Relaxed structures from a DFT study of these cases:
- a 2-atom Cu cluster on monolayer 1T-HfS2
- a single Cu adatom on monolayer 1T-HfS2
- a 3-atom Cu cluster on monolayer 1T-HfS2
- a 4-atom Cu cluster on monolayer 1T-HfS2
- a 5-atom Cu cluster on monolayer 1T-HfS2
- a 6-atom Cu cluster on monolayer 1T-HfS2

They can include metastable forms and reference structures, such as a clean host or a free molecule. Learned potentials proposed many of the starting structures, and made any amorphous part.

A slab (CuHf16S32), relaxed in r2SCAN+rVV10:
49
Lattice="14.534 0 0 7.267 12.5868 0 0 0 21.4" pbc="T T F"
S 3.633 2.098 2.013
S 7.269 2.094 1.992
S 10.9 2.094 1.995
S 14.532 2.094 1.992
S 5.448 5.248 1.992
S 9.082 5.243 1.996
S 12.719 5.243 1.996
S 16.353 5.248 1.992
S 7.264 8.393 1.995
S 10.9 8.393 1.996
S 14.537 8.393 1.995
S 18.167 8.396 1.994
S 9.08 11.538 1.992
S 12.721 11.538 1.992
S 16.354 11.536 1.994
S 19.98 11.536 1.994
Hf 5.49 3.17 3.396
Hf 9.097 3.151 3.438
Hf 12.704 3.151 3.439
Hf 16.311 3.17 3.397
Hf 7.277 6.303 3.438
Hf 10.9 6.293 3.427
Hf 14.524 6.303 3.439
Hf 18.167 6.331 3.411
Hf 9.081 9.427 3.439
Hf 12.72 9.427 3.439
Hf 10.901 12.541 3.397
Hf 14.567 12.568 3.411
Hf 21.768 12.568 3.411
Hf 10.901 0.003 3.454
Hf 5.453 9.438 3.454
Hf 16.348 9.438 3.454
S 1.767 1.02 4.931
S 5.5 1.02 4.93
S 9.079 1.049 4.876
S 12.722 1.049 4.876
S 7.262 4.193 4.879
S 10.9 4.198 4.881
S 14.539 4.193 4.879
S 3.633 4.253 4.93
S 5.447 7.338 4.876
S 9.086 7.341 4.881
S 12.714 7.341 4.881
S 16.353 7.338 4.876
S 7.269 10.493 4.876
S 10.901 10.495 4.879
S 14.532 10.493 4.876
S 18.168 10.489 4.888
Cu 3.634 2.098 5.382

A slab (CuHf16S32), relaxed in r2SCAN+rVV10:
49
Lattice="14.534 0 0 7.267 12.5868 0 0 0 21.4" pbc="T T F"
S 3.63 2.099 1.995
S 7.266 2.099 1.996
S 10.904 2.1 1.995
S 14.533 2.103 1.995
S 5.447 5.245 1.991
S 9.087 5.245 1.991
S 12.722 5.241 1.994
S 16.346 5.242 1.993
S 7.268 8.392 2.014
S 10.902 8.389 1.992
S 14.534 8.388 1.995
S 18.166 8.388 1.991
S 9.082 11.54 1.992
S 12.715 11.537 1.997
S 16.351 11.537 1.996
S 19.986 11.54 1.992
Hf 3.643 0.009 3.439
Hf 7.267 0 3.429
Hf 10.89 0.009 3.438
Hf 14.533 0.037 3.411
Hf 5.448 3.133 3.438
Hf 9.087 3.133 3.438
Hf 7.267 6.248 3.397
Hf 10.933 6.274 3.41
Hf 18.135 6.274 3.41
Hf 12.73 9.444 3.439
Hf 16.338 9.445 3.438
Hf 9.123 9.463 3.398
Hf 19.945 9.463 3.398
Hf 1.819 3.144 3.454
Hf 12.714 3.145 3.456
Hf 14.533 6.296 3.454
S 1.814 1.045 4.876
S 5.453 1.049 4.882
S 9.082 1.048 4.882
S 12.72 1.044 4.877
S 3.636 4.201 4.875
S 7.267 4.202 4.879
S 10.897 4.201 4.877
S 14.535 4.196 4.888
S 5.4 7.313 4.93
S 9.134 7.313 4.93
S 12.712 7.342 4.876
S 16.357 7.342 4.875
S 7.267 10.547 4.93
S 10.897 10.487 4.88
S 14.535 10.492 4.882
S 18.173 10.486 4.879
Cu 7.267 8.391 5.385

A slab (CuHf16S32), relaxed in PBEsol:
49
Lattice="14.3895 0 0 7.1948 12.4617 0 0 0 21.1873" pbc="T T F"
S 10.792 2.074 1.949
S 7.192 8.309 1.949
S 14.392 8.309 1.949
S 17.987 8.313 1.947
S 16.193 11.421 1.947
S 19.781 11.421 1.947
S 3.597 2.077 1.977
S 7.195 2.076 1.951
S 14.39 2.076 1.951
S 5.395 5.193 1.951
S 8.991 5.191 1.952
S 12.593 5.191 1.952
S 16.189 5.193 1.951
S 10.792 8.31 1.952
S 8.992 11.424 1.951
S 12.592 11.424 1.951
Hf 10.792 0.003 3.416
Hf 5.435 3.138 3.372
Hf 9.007 3.119 3.404
Hf 12.577 3.119 3.404
Hf 16.149 3.138 3.372
Hf 7.205 6.241 3.404
Hf 10.792 6.231 3.391
Hf 14.379 6.241 3.404
Hf 17.987 6.268 3.374
Hf 5.399 9.345 3.416
Hf 8.99 9.332 3.404
Hf 12.594 9.332 3.404
Hf 16.186 9.345 3.416
Hf 10.792 12.417 3.372
Hf 14.421 12.443 3.374
Hf 21.553 12.443 3.374
S 8.99 1.038 4.848
S 12.595 1.038 4.848
S 5.393 7.267 4.848
S 16.191 7.267 4.848
S 7.196 10.388 4.848
S 14.388 10.388 4.848
S 1.734 1.001 4.91
S 5.461 1.001 4.91
S 3.597 4.229 4.91
S 7.193 4.153 4.856
S 10.792 4.158 4.855
S 14.391 4.153 4.856
S 8.997 7.268 4.856
S 12.588 7.268 4.856
S 10.792 10.387 4.856
S 17.987 10.385 4.859
Cu 3.597 2.077 5.315

A slab (CuHf16S32), relaxed in rev-vdW-DF2:
49
Lattice="14.5171 0 0 7.2586 12.5722 0 0 0 21.3752" pbc="T T F"
S 3.629 2.095 2.007
S 7.257 2.096 1.977
S 10.888 2.095 1.976
S 14.519 2.096 1.977
S 5.443 5.237 1.977
S 9.072 5.238 1.98
S 12.704 5.238 1.98
S 16.332 5.237 1.977
S 7.258 8.382 1.976
S 10.888 8.383 1.98
S 14.518 8.382 1.976
S 18.146 8.387 1.969
S 9.074 11.526 1.977
S 12.701 11.526 1.977
S 16.337 11.522 1.97
S 19.956 11.522 1.97
Hf 10.888 0.003 3.445
Hf 9.086 3.148 3.435
Hf 12.69 3.148 3.435
Hf 5.482 3.165 3.404
Hf 16.294 3.165 3.404
Hf 7.269 6.295 3.435
Hf 10.888 6.286 3.425
Hf 14.507 6.295 3.435
Hf 18.146 6.327 3.4
Hf 5.447 9.427 3.445
Hf 9.071 9.416 3.435
Hf 12.705 9.415 3.435
Hf 16.329 9.427 3.444
Hf 10.888 12.529 3.404
Hf 14.553 12.552 3.4
Hf 21.74 12.552 3.4
S 1.749 1.01 4.943
S 5.51 1.01 4.943
S 9.07 1.045 4.881
S 12.705 1.045 4.881
S 7.256 4.189 4.892
S 10.888 4.193 4.891
S 14.52 4.189 4.892
S 3.629 4.267 4.943
S 5.44 7.333 4.881
S 9.075 7.333 4.891
S 12.701 7.333 4.891
S 16.335 7.333 4.881
S 7.258 10.48 4.881
S 10.888 10.48 4.892
S 14.518 10.48 4.881
S 18.146 10.477 4.891
Cu 3.629 2.095 5.407

A slab (Cu2Hf16S32), relaxed in r2SCAN+rVV10:
50
Lattice="14.534 0 0 7.267 12.5868 0 0 0 21.4" pbc="T T F"
S 14.576 8.385 1.935
S 3.649 2.119 1.984
S 7.272 2.131 1.987
S 10.907 2.112 2.001
S 14.541 2.104 1.985
S 5.457 5.239 2.008
S 16.371 5.246 1.981
S 9.083 5.259 2.006
S 12.734 5.254 2.007
S 7.275 8.372 1.995
S 10.878 8.39 1.983
S 18.196 8.379 1.979
S 9.109 11.538 2.03
S 16.348 11.53 1.998
S 20 11.536 2.001
S 12.723 11.566 1.971
Hf 12.752 9.419 3.22
Hf 10.901 0 3.424
Hf 14.52 0.016 3.446
Hf 3.625 0.087 3.41
Hf 7.276 0.055 3.397
Hf 12.726 3.128 3.444
Hf 10.898 6.227 3.406
Hf 7.223 6.262 3.437
Hf 14.585 6.256 3.412
Hf 9.003 9.444 3.404
Hf 16.413 9.407 3.402
Hf 19.976 9.445 3.449
Hf 9.088 3.137 3.452
Hf 16.337 3.15 3.454
Hf 5.443 3.155 3.476
Hf 3.632 6.276 3.463
S 1.81 1.049 4.883
S 5.451 1.023 4.881
S 9.075 1.041 4.878
S 12.696 1.036 4.886
S 3.616 4.189 4.912
S 7.261 4.186 4.902
S 10.896 4.203 4.9
S 14.523 4.201 4.887
S 5.437 7.336 4.89
S 9.016 7.298 4.941
S 12.78 7.345 4.927
S 16.336 7.344 4.875
S 7.255 10.479 4.898
S 14.581 10.496 4.884
S 18.159 10.479 4.879
S 10.814 10.579 5.013
Cu 10.878 8.366 5.364
Cu 12.738 9.976 5.882

A slab (Cu2Hf16S32, net moment 0.1 μB), relaxed in r2SCAN+rVV10:
50
Lattice="14.534 0 0 7.267 12.5868 0 0 0 21.4" pbc="T T F"
S 3.587 2.07 1.925
S 7.319 2.072 1.923
S 5.455 5.302 1.923
S 10.914 2.093 2.015
S 14.524 2.09 2.016
S 12.719 5.246 2.021
S 9.094 5.25 2.008
S 16.342 5.254 2.012
S 7.27 8.404 2.014
S 10.902 8.393 2.021
S 14.536 8.392 2.021
S 18.169 8.406 2.018
S 9.072 11.534 2.016
S 12.722 11.526 2.012
S 16.364 11.532 2.017
S 19.987 11.539 2.03
Hf 5.452 3.147 3.188
Hf 7.273 -0.001 3.43
Hf 9.091 3.144 3.432
Hf 16.344 3.143 3.428
Hf 3.635 6.298 3.43
Hf 7.269 6.301 3.433
Hf 10.894 12.582 3.429
Hf -0.002 0 3.47
Hf 10.901 0 3.466
Hf 12.716 3.149 3.462
Hf 10.899 6.294 3.455
Hf 14.531 6.294 3.459
Hf 5.451 9.439 3.466
Hf 9.084 9.439 3.462
Hf 12.716 9.438 3.458
Hf 16.348 9.439 3.464
S 5.447 1.103 4.826
S 3.679 4.165 4.826
S 7.22 4.169 4.829
S 1.832 1.058 4.881
S 9.066 1.056 4.882
S 12.714 1.054 4.902
S 10.884 4.189 4.89
S 14.547 4.186 4.889
S 5.448 7.323 4.882
S 9.07 7.331 4.891
S 12.713 7.34 4.897
S 16.364 7.33 4.887
S 7.269 10.484 4.903
S 10.899 10.504 4.889
S 14.53 10.506 4.888
S 18.163 10.486 4.9
Cu 5.451 3.147 5.965
Cu 5.457 3.151 8.209

A slab (Cu2Hf16S32), relaxed in r2SCAN+rVV10:
50
Lattice="14.534 0 0 7.267 12.5868 0 0 0 21.4" pbc="T T F"
S 18.139 8.36 1.944
S 19.998 11.578 1.939
S 3.63 2.1 2.012
S 7.263 2.107 2.001
S 10.911 2.13 1.979
S 14.541 2.108 2
S 9.088 5.247 1.992
S 12.734 5.234 1.99
S 16.346 5.235 2.002
S 5.454 5.263 2.025
S 7.31 8.368 1.985
S 10.9 8.388 1.991
S 14.512 8.369 1.983
S 9.075 11.527 2.018
S 12.706 11.536 1.999
S 16.356 11.534 1.99
Hf 19.967 9.454 3.174
Hf 3.64 0.005 3.446
Hf 7.261 0.005 3.425
Hf 10.887 0.062 3.397
Hf 14.541 0.062 3.425
Hf 5.451 3.134 3.449
Hf 9.092 3.143 3.446
Hf 7.299 6.228 3.426
Hf 10.944 6.266 3.413
Hf 18.115 6.252 3.427
Hf 9.154 9.448 3.422
Hf 12.72 9.438 3.442
Hf 16.293 9.425 3.397
Hf 1.816 3.141 3.468
Hf 12.718 3.154 3.47
Hf 14.522 6.284 3.467
S 1.812 1.042 4.898
S 5.457 1.046 4.891
S 9.088 1.047 4.874
S 12.704 1.03 4.881
S 3.638 4.203 4.897
S 7.272 4.198 4.901
S 10.9 4.195 4.892
S 14.536 4.195 4.91
S 12.717 7.342 4.889
S 16.36 7.362 4.877
S 10.9 10.483 4.901
S 14.537 10.487 4.872
S 18.121 10.518 4.855
S 5.389 7.349 4.974
S 9.182 7.284 4.958
S 7.225 10.542 4.969
Cu 7.357 8.346 5.391
Cu 19.815 9.53 5.835

A slab (Cu2Hf16S32, net moment 0.7 μB), relaxed in r2SCAN+rVV10:
50
Lattice="14.534 0 0 7.267 12.5868 0 0 0 21.4" pbc="T T F"
S 14.561 8.369 1.939
S 3.636 2.112 1.994
S 7.26 2.121 1.992
S 10.898 2.102 1.994
S 14.537 2.098 1.997
S 5.447 5.235 1.996
S 9.081 5.246 1.996
S 16.36 5.237 1.988
S 12.719 5.251 1.994
S 7.264 8.377 1.991
S 10.873 8.386 1.994
S 18.185 8.366 1.979
S 9.098 11.529 2.017
S 16.335 11.526 1.998
S 19.988 11.534 1.992
S 12.706 11.558 1.986
Hf 12.759 9.416 3.232
Hf 10.902 -0.001 3.42
Hf 14.521 0.008 3.44
Hf 3.621 0.079 3.417
Hf 7.278 0.054 3.405
Hf 9.085 3.142 3.446
Hf 12.722 3.134 3.433
Hf 10.893 6.232 3.411
Hf 7.231 6.267 3.429
Hf 14.581 6.256 3.414
Hf 9.004 9.441 3.413
Hf 16.414 9.408 3.401
Hf 19.976 9.44 3.442
Hf 5.449 3.16 3.474
Hf 16.343 3.152 3.455
Hf 3.641 6.281 3.463
S 5.457 1.033 4.887
S 9.088 1.049 4.876
S 12.711 1.049 4.881
S 1.81 1.056 4.886
S 3.628 4.194 4.905
S 7.274 4.195 4.897
S 10.909 4.204 4.891
S 14.528 4.202 4.885
S 5.452 7.343 4.888
S 12.791 7.35 4.932
S 16.347 7.349 4.877
S 7.256 10.488 4.89
S 14.602 10.502 4.887
S 18.168 10.487 4.873
S 9.022 7.304 4.955
S 10.806 10.589 5.027
Cu 10.887 8.373 5.37
Cu 12.744 9.984 5.871

A slab (Cu2Hf16S32), relaxed in r2SCAN+rVV10:
50
Lattice="14.534 0 0 7.267 12.5868 0 0 0 21.4" pbc="T T F"
S 3.633 2.098 1.995
S 7.271 2.102 1.992
S 10.901 2.098 2
S 14.531 2.102 1.993
S 5.456 5.246 1.992
S 9.086 5.246 2.003
S 12.716 5.246 2.005
S 16.345 5.246 1.994
S 7.268 8.391 1.999
S 10.901 8.389 2.005
S 14.535 8.392 2.002
S 18.167 8.384 1.998
S 9.086 11.533 1.993
S 12.716 11.532 1.993
S 16.344 11.542 1.998
S 19.991 11.542 1.997
Hf 0 0 3.426
Hf 3.634 -0.001 3.42
Hf 7.265 0.001 3.429
Hf 10.899 0.002 3.438
Hf 1.816 3.147 3.42
Hf 5.45 3.147 3.417
Hf 9.081 3.147 3.434
Hf 12.718 3.147 3.437
Hf 3.633 6.291 3.429
Hf 7.266 6.291 3.434
Hf 10.9 6.293 3.446
Hf 14.534 6.292 3.437
Hf 5.451 9.438 3.438
Hf 9.084 9.441 3.437
Hf 12.716 9.441 3.437
Hf 16.349 9.439 3.442
S 1.791 1.034 4.913
S 5.476 1.035 4.913
S 9.081 1.05 4.87
S 12.719 1.049 4.871
S 3.635 4.225 4.913
S 7.255 4.189 4.876
S 10.9 4.193 4.876
S 14.546 4.188 4.879
S 5.45 7.34 4.87
S 9.081 7.343 4.876
S 12.72 7.344 4.877
S 16.352 7.341 4.872
S 7.268 10.491 4.87
S 10.9 10.503 4.879
S 14.533 10.491 4.872
S 18.168 10.489 4.874
Cu 3.632 2.097 5.651
Cu 3.658 2.106 7.923

A slab (Cu2Hf16S32), relaxed in PBEsol:
50
Lattice="14.3895 0 0 7.1948 12.4617 0 0 0 21.1873" pbc="T T F"
S 7.192 2.092 1.949
S 10.802 2.112 1.933
S 12.61 5.183 1.942
S 14.363 8.282 1.934
S 17.96 8.276 1.901
S 12.577 11.419 1.949
S 16.199 11.418 1.938
S 19.8 11.464 1.901
S 3.595 2.079 1.966
S 14.399 2.086 1.955
S 5.405 5.212 1.984
S 8.996 5.198 1.953
S 16.184 5.181 1.956
S 7.239 8.283 1.958
S 10.788 8.304 1.952
S 8.982 11.407 1.982
Hf 19.764 9.36 3.154
Hf 3.606 0.007 3.411
Hf 7.188 0.004 3.376
Hf 10.777 0.061 3.358
Hf 14.398 0.063 3.394
Hf 1.8 3.112 3.434
Hf 5.395 3.103 3.413
Hf 9 3.111 3.408
Hf 12.595 3.125 3.429
Hf 7.226 6.165 3.404
Hf 10.84 6.203 3.378
Hf 14.382 6.222 3.431
Hf 17.935 6.19 3.392
Hf 12.597 9.344 3.407
Hf 16.128 9.329 3.356
Hf 9.065 9.353 3.403
S 8.991 1.034 4.841
S 12.575 1.023 4.85
S 16.195 7.291 4.848
S 14.392 10.388 4.84
S 17.924 10.421 4.831
S 1.798 1.032 4.872
S 5.407 1.032 4.861
S 7.2 4.149 4.878
S 3.602 4.158 4.872
S 10.794 4.151 4.862
S 14.39 4.152 4.883
S 9.109 7.202 4.942
S 12.594 7.27 4.862
S 10.797 10.382 4.878
S 5.316 7.269 4.96
S 7.151 10.454 4.959
Cu 7.283 8.258 5.333
Cu 19.612 9.439 5.799

A slab (Cu2Hf16S32), relaxed in rev-vdW-DF2:
50
Lattice="14.5171 0 0 7.2586 12.5722 0 0 0 21.3752" pbc="T T F"
S 18.122 8.354 1.931
S 19.973 11.561 1.93
S 3.628 2.096 1.993
S 7.255 2.108 1.98
S 10.896 2.129 1.961
S 14.526 2.106 1.979
S 9.075 5.242 1.976
S 12.723 5.228 1.965
S 16.326 5.226 1.98
S 5.452 5.255 2.008
S 7.298 8.359 1.985
S 10.886 8.38 1.975
S 14.492 8.357 1.962
S 9.063 11.51 2.006
S 12.691 11.522 1.979
S 16.34 11.52 1.97
Hf 19.94 9.443 3.19
Hf 3.638 0.006 3.443
Hf 7.252 0.005 3.413
Hf 10.873 0.064 3.391
Hf 14.525 0.067 3.418
Hf 5.443 3.131 3.445
Hf 9.079 3.139 3.442
Hf 7.29 6.221 3.429
Hf 18.091 6.243 3.417
Hf 10.938 6.257 3.4
Hf 9.145 9.435 3.427
Hf 12.708 9.428 3.44
Hf 16.269 9.412 3.389
Hf 1.817 3.139 3.464
Hf 12.706 3.153 3.46
Hf 14.509 6.277 3.462
S 1.811 1.041 4.906
S 5.452 1.042 4.899
S 9.073 1.046 4.881
S 12.689 1.032 4.885
S 3.633 4.197 4.906
S 7.264 4.191 4.913
S 10.891 4.19 4.895
S 14.518 4.189 4.916
S 12.704 7.332 4.895
S 16.34 7.353 4.883
S 10.889 10.472 4.912
S 14.519 10.478 4.879
S 18.081 10.514 4.867
S 5.371 7.327 4.986
S 9.189 7.266 4.969
S 7.223 10.544 4.984
Cu 7.353 8.33 5.421
Cu 19.779 9.525 5.874

A slab (Cu2Hf16S32), relaxed in PBEsol:
50
Lattice="14.3895 0 0 7.1948 12.4617 0 0 0 21.1873" pbc="T T F"
S 17.987 8.298 1.947
S 16.18 11.428 1.947
S 19.794 11.428 1.947
S 3.597 2.077 1.967
S 7.193 2.083 1.953
S 10.792 2.078 1.952
S 14.392 2.084 1.953
S 5.401 5.188 1.953
S 8.995 5.193 1.958
S 12.59 5.193 1.958
S 16.183 5.188 1.954
S 7.196 8.307 1.952
S 10.792 8.306 1.958
S 14.389 8.307 1.953
S 9 11.422 1.953
S 12.585 11.421 1.954
Hf -0.001 -0.001 3.391
Hf 3.597 0 3.4
Hf 7.196 -0.001 3.392
Hf 10.792 0.002 3.398
Hf 1.798 3.116 3.399
Hf 5.396 3.115 3.398
Hf 8.992 3.115 3.398
Hf 12.592 3.115 3.399
Hf 3.597 6.232 3.392
Hf 7.194 6.229 3.398
Hf 10.792 6.231 3.409
Hf 14.39 6.23 3.399
Hf 5.397 9.345 3.398
Hf 8.994 9.347 3.399
Hf 12.59 9.347 3.398
Hf 16.187 9.345 3.398
S 8.995 1.038 4.842
S 12.59 1.038 4.841
S 10.792 4.151 4.848
S 5.396 7.271 4.841
S 8.991 7.271 4.848
S 12.593 7.271 4.848
S 16.188 7.271 4.841
S 7.194 10.384 4.841
S 14.391 10.384 4.842
S 17.987 10.385 4.842
S 1.756 1.014 4.903
S 5.438 1.015 4.903
S 7.187 4.149 4.856
S 14.397 4.149 4.856
S 3.598 4.203 4.903
S 10.792 10.394 4.856
Cu 3.597 2.077 5.559
Cu 3.594 2.082 7.835

A slab (Cu2Hf16S32), relaxed in rev-vdW-DF2:
50
Lattice="14.5171 0 0 7.2586 12.5722 0 0 0 21.3752" pbc="T T F"
S 3.629 2.095 1.995
S 7.259 2.103 1.977
S 10.888 2.098 1.98
S 14.517 2.103 1.978
S 5.451 5.236 1.977
S 9.077 5.24 1.988
S 12.7 5.24 1.989
S 16.325 5.235 1.979
S 7.261 8.38 1.98
S 10.888 8.378 1.989
S 14.515 8.38 1.981
S 18.146 8.373 1.972
S 9.08 11.521 1.978
S 12.696 11.52 1.979
S 16.324 11.529 1.972
S 19.968 11.529 1.971
Hf 3.629 -0.001 3.429
Hf 10.887 0.002 3.427
Hf 1.814 3.143 3.429
Hf 5.444 3.143 3.427
Hf 9.071 3.143 3.431
Hf 12.704 3.143 3.432
Hf 7.258 6.284 3.431
Hf 10.888 6.286 3.445
Hf 14.517 6.285 3.432
Hf 18.146 6.289 3.418
Hf 5.445 9.428 3.427
Hf 9.074 9.43 3.432
Hf 12.701 9.43 3.432
Hf 16.33 9.428 3.428
Hf 14.519 12.571 3.418
Hf 21.772 12.57 3.416
S 1.774 1.024 4.929
S 5.485 1.026 4.928
S 9.074 1.046 4.875
S 12.702 1.046 4.875
S 3.631 4.237 4.928
S 7.249 4.186 4.891
S 10.888 4.186 4.886
S 14.526 4.185 4.893
S 5.443 7.336 4.875
S 9.069 7.336 4.886
S 12.706 7.336 4.887
S 16.334 7.336 4.875
S 7.256 10.477 4.875
S 10.888 10.487 4.892
S 14.52 10.477 4.875
S 18.147 10.477 4.875
Cu 3.628 2.095 5.673
Cu 3.635 2.096 7.982

A slab (Cu3Hf16S32, net moment 0.8 μB), relaxed in r2SCAN+rVV10:
51
Lattice="14.534 0 0 7.267 12.5868 0 0 0 21.4" pbc="T T F"
S 12.675 5.254 1.922
S 14.514 8.431 1.926
S 3.648 2.105 2.036
S 7.261 2.112 2.036
S 10.867 2.099 1.972
S 14.561 2.083 1.97
S 5.465 5.241 2.028
S 9.076 5.241 2.028
S 16.395 5.227 1.971
S 7.295 8.387 2.027
S 10.924 8.393 2.05
S 18.201 8.384 1.967
S 9.112 11.53 2.026
S 12.724 11.549 2.03
S 19.997 11.538 1.989
S 16.344 11.572 1.97
Hf 14.516 6.293 3.235
Hf 12.689 3.122 3.35
Hf 16.36 9.476 3.344
Hf 16.333 3.122 3.428
Hf 3.64 6.304 3.434
Hf 10.869 6.277 3.442
Hf 5.456 9.443 3.427
Hf 7.269 12.572 3.435
Hf 18.171 12.582 3.427
Hf 3.633 0.001 3.484
Hf 7.263 0.002 3.479
Hf 5.47 3.14 3.467
Hf 9.08 3.143 3.48
Hf 7.261 6.297 3.477
Hf 9.09 9.441 3.482
Hf 12.727 9.474 3.459
S 12.707 1.064 4.845
S 14.479 4.202 4.81
S 16.315 7.384 4.812
S 18.143 10.48 4.846
S 5.451 1.047 4.92
S 9.095 1.035 4.897
S 1.794 1.061 4.897
S 7.263 4.192 4.918
S 10.932 4.182 4.87
S 5.422 7.345 4.896
S 9.091 7.326 4.912
S 12.755 7.305 4.91
S 7.249 10.491 4.894
S 10.912 10.482 4.92
S 14.564 10.467 4.877
S 3.63 4.183 4.959
Cu 16.609 5.398 5.974
Cu 14.367 6.253 6.094
Cu 15.524 5.658 8.009

A slab (Cu3Hf16S32), relaxed in r2SCAN+rVV10:
51
Lattice="14.534 0 0 7.267 12.5868 0 0 0 21.4" pbc="T T F"
S 5.482 5.263 1.931
S 19.933 11.538 1.942
S 3.65 2.076 1.999
S 7.272 2.074 2.028
S 10.89 2.094 2.024
S 14.515 2.116 1.957
S 9.119 5.229 2.011
S 16.308 5.28 1.961
S 7.278 8.395 1.959
S 10.931 8.375 2.027
S 18.139 8.427 1.953
S 9.114 11.524 1.96
S 12.726 11.527 2.04
S 16.317 11.544 2.039
S 12.746 5.235 2.068
S 14.528 8.386 2.052
Hf 16.358 3.184 3.287
Hf 21.762 12.538 3.316
Hf 5.465 3.203 3.383
Hf 7.284 6.306 3.397
Hf 18.187 6.335 3.361
Hf 5.449 9.434 3.393
Hf 9.082 9.43 3.412
Hf 10.902 12.564 3.448
Hf 9.075 3.146 3.471
Hf 12.688 3.115 3.454
Hf 10.906 6.285 3.481
Hf 14.54 6.328 3.494
Hf 12.713 9.438 3.493
Hf 16.353 9.444 3.477
Hf 14.535 12.571 3.494
Hf 18.152 12.583 3.469
S 1.73 0.99 4.846
S 3.658 4.261 4.804
S 5.454 7.349 4.833
S 7.255 10.496 4.825
S 12.747 1.016 4.862
S 9.088 1.05 4.92
S 14.573 4.149 4.942
S 7.244 4.218 4.872
S 10.907 4.177 4.915
S 9.068 7.35 4.877
S 12.726 7.336 4.939
S 16.395 7.334 4.892
S 10.875 10.494 4.901
S 14.539 10.484 4.934
S 18.194 10.477 4.881
S 5.441 1.087 4.957
Cu 3.553 1.502 6.065
Cu 16.073 2.922 6.12
Cu 3.537 3.581 7.099

A slab (Cu3Hf16S32), relaxed in r2SCAN+rVV10:
51
Lattice="14.534 0 0 7.267 12.5868 0 0 0 21.4" pbc="T T F"
S 14.571 2.108 1.94
S 12.744 5.272 1.941
S 3.646 2.093 2.019
S 7.265 2.091 2.027
S 10.869 2.08 1.984
S 5.432 5.234 2.021
S 9.062 5.231 1.971
S 16.337 5.237 2.045
S 7.261 8.388 1.984
S 10.913 8.42 1.97
S 14.536 8.404 2.02
S 18.149 8.381 2.021
S 9.115 11.534 1.97
S 12.73 11.545 2.025
S 16.344 11.539 2.028
S 19.962 11.526 1.971
Hf 12.73 3.154 3.27
Hf 1.851 3.125 3.445
Hf 9.073 3.163 3.438
Hf 7.258 6.298 3.427
Hf 10.891 6.329 3.352
Hf 14.532 6.334 3.446
Hf 5.45 9.431 3.428
Hf 9.076 9.435 3.427
Hf 7.294 12.561 3.351
Hf 18.177 12.569 3.439
Hf 5.456 3.147 3.473
Hf 18.165 6.292 3.474
Hf 12.716 9.444 3.472
Hf 16.354 9.444 3.474
Hf 10.903 12.584 3.472
Hf 14.515 12.576 3.457
S 12.765 1.046 4.835
S 10.921 4.238 4.835
S 9.098 7.335 4.848
S 7.268 10.505 4.848
S 1.785 1.032 4.871
S 5.446 1.045 4.911
S 3.626 4.184 4.91
S 7.285 4.203 4.896
S 14.507 4.179 4.911
S 5.46 7.348 4.889
S 12.686 7.323 4.872
S 16.337 7.34 4.911
S 10.883 10.479 4.891
S 14.528 10.488 4.911
S 18.183 10.502 4.897
S 9.066 1.039 4.96
Cu 10.828 2.063 5.848
Cu 12.896 3.237 6.13
Cu 11.677 2.545 7.973

A slab (Cu3Hf16S32), relaxed in r2SCAN+rVV10:
51
Lattice="14.534 0 0 7.267 12.5868 0 0 0 21.4" pbc="T T F"
S 18.129 8.403 1.937
S 19.954 11.563 1.936
S 3.638 2.096 1.986
S 7.286 2.089 2.022
S 10.898 2.112 2.025
S 14.519 2.133 1.971
S 5.474 5.231 1.969
S 9.089 5.245 2.03
S 12.704 5.249 2.028
S 16.314 5.238 1.97
S 7.3 8.373 1.985
S 10.902 8.386 2.027
S 14.52 8.384 2.021
S 9.111 11.522 1.967
S 12.735 11.528 2.02
S 16.367 11.529 2.045
Hf 14.548 0.035 3.337
Hf 18.14 6.266 3.343
Hf 19.974 9.446 3.269
Hf 3.644 0.007 3.427
Hf 10.907 0.041 3.448
Hf 1.825 3.142 3.433
Hf 5.451 3.137 3.428
Hf 7.259 6.276 3.437
Hf 16.317 9.417 3.445
Hf 9.095 9.457 3.444
Hf 12.717 3.15 3.481
Hf 9.08 3.15 3.48
Hf 10.92 6.285 3.456
Hf 14.53 6.291 3.475
Hf 12.713 9.441 3.472
Hf 14.54 12.585 3.471
S 1.799 1.039 4.846
S 3.632 4.215 4.848
S 5.399 7.338 4.832
S 7.242 10.537 4.828
S 9.098 1.044 4.912
S 12.752 1.025 4.871
S 5.441 1.055 4.888
S 7.248 4.209 4.898
S 10.904 4.197 4.916
S 14.551 4.187 4.896
S 12.72 7.339 4.913
S 16.383 7.325 4.87
S 10.883 10.498 4.897
S 14.542 10.478 4.91
S 18.194 10.47 4.909
S 9.099 7.331 4.961
Cu 7.367 8.398 5.851
Cu 19.771 9.457 6.127
Cu 6.494 8.841 7.974

A slab (Cu3Hf16S32), relaxed in PBEsol:
51
Lattice="14.3895 0 0 7.1948 12.4617 0 0 0 21.1873" pbc="T T F"
S 14.376 2.096 1.913
S 5.427 5.207 1.893
S 16.145 5.226 1.92
S 7.206 8.313 1.916
S 17.96 8.34 1.908
S 9.033 11.415 1.93
S 19.738 11.419 1.897
S 3.615 2.048 1.978
S 7.195 2.057 1.977
S 10.78 2.071 1.97
S 9.029 5.179 1.96
S 12.619 5.185 2.017
S 10.822 8.295 1.982
S 14.382 8.308 2.003
S 12.592 11.415 2.001
S 16.156 11.427 1.986
Hf 16.195 3.154 3.261
Hf 18.004 6.272 3.33
Hf 21.543 12.414 3.283
Hf 8.983 3.115 3.426
Hf 12.558 3.084 3.408
Hf 5.41 3.169 3.361
Hf 7.21 6.241 3.357
Hf 10.796 6.225 3.443
Hf 5.395 9.336 3.361
Hf 8.992 9.335 3.38
Hf 16.192 9.351 3.439
Hf 10.796 12.437 3.439
Hf 17.971 12.457 3.427
Hf 14.393 6.271 3.452
Hf 12.587 9.347 3.458
Hf 14.392 12.448 3.452
S 1.692 0.975 4.849
S 12.619 1.008 4.829
S 3.621 4.223 4.796
S 7.179 4.178 4.846
S 5.399 7.272 4.811
S 7.181 10.391 4.801
S 9.002 1.042 4.885
S 5.425 1.069 4.943
S 10.798 4.135 4.88
S 14.411 4.12 4.914
S 8.976 7.275 4.85
S 12.597 7.262 4.909
S 16.23 7.263 4.864
S 10.767 10.381 4.885
S 14.398 10.38 4.903
S 18.014 10.374 4.852
Cu 3.538 1.519 5.953
Cu 15.925 2.935 6.048
Cu 3.537 3.575 7.043
